Relaxed point defects in LiBSi11O24 (P1)

Each is one defect in a periodic cell, named by the atoms that it adds and removes. Nearby atoms may have rearranged, and its site needn't be the most stable one. Unless it was free, the lattice is the bulk crystal's, which may come from another functional.

One Si vacancy (B2Li2O48Si21), relaxed in r2SCAN:
73
Lattice="1.1646 -8.4119 -9.1816 -7.3979 -17.5348 -9.2415 -6.2122 -16.2284 -27.5664" pbc="T T T"
O -12.47 -35.92 -39.308
O -10.823 -33.815 -39.054
Si -10.437 -32.741 -37.895
O -8.877 -32.41 -37.935
O -10.865 -33.352 -36.419
Si -10.601 -34.926 -35.959
O -7.29 -27.046 -35.593
Li -12.612 -32.351 -35.38
O -7.479 -24.742 -34.337
Si -6.267 -23.845 -33.79
O -6.549 -23.639 -32.224
Si -6.301 -23.831 -30.65
O -5.467 -22.537 -30.16
O -7.676 -23.923 -29.82
O -4.348 -20.557 -28.877
Si -4.774 -22.097 -28.772
Si -5.028 -19.13 -28.645
Si -8.465 -24.185 -28.432
O -6.491 -19.284 -27.975
O -8.17 -25.652 -27.868
O -5.819 -22.313 -27.557
O -4.188 -18.261 -27.62
O -8.065 -23.041 -27.318
O -10.294 -27.015 -27.094
B -7.084 -22.12 -27.081
O -7.901 -27.915 -26.584
Si -8.788 -26.548 -26.609
Si -7.074 -19.452 -26.469
O -7.369 -21.039 -26.278
O -8.915 -25.721 -25.299
O -6.07 -18.885 -25.312
O -3.759 -17.52 -25.202
O -6.006 -16.26 -24.86
O -5.951 -25.18 -24.681
Li -7.969 -24.428 -24.745
Si -5.243 -17.69 -24.581
O -5.846 -24.22 -23.63
O -7.182 -24.253 -23.006
O -5.085 -17.919 -23.001
Si -6.958 -24.442 -21.354
Si -5.186 -17.491 -21.444
O -6.606 -16.761 -21.199
O -3.984 -16.484 -20.998
O -6.238 -23.1 -20.861
O -8.396 -24.671 -20.718
O -5.122 -18.827 -20.565
Si -5.31 -22.791 -19.567
O -4.98 -21.238 -19.631
Si -3.608 -15.739 -19.594
O -2.107 -15.178 -19.563
O -4.604 -14.512 -19.331
Si -5.269 -19.718 -19.237
O -6.734 -19.522 -18.604
O -3.845 -16.756 -18.377
O -8.46 -23.533 -18.305
O -6.022 -23.308 -18.216
O -4.132 -19.338 -18.148
B -7.359 -23.029 -17.502
Si -3.72 -17.992 -17.372
Si -7.566 -20.061 -17.303
O -7.486 -21.639 -17.197
O -4.72 -17.737 -16.136
O -6.845 -19.347 -15.996
Si -6.069 -18.109 -15.36
O -5.681 -18.279 -13.821
Si -5.908 -18.206 -12.238
O -7.187 -17.293 -11.887
O -5.066 -15.164 -10.521
Si -1.727 -7.084 -10.013
O -1.664 -8.589 -9.371
Si -1.844 -9.401 -7.982
O -3.384 -9.711 -7.646
O 0.222 -6.268 -7.011
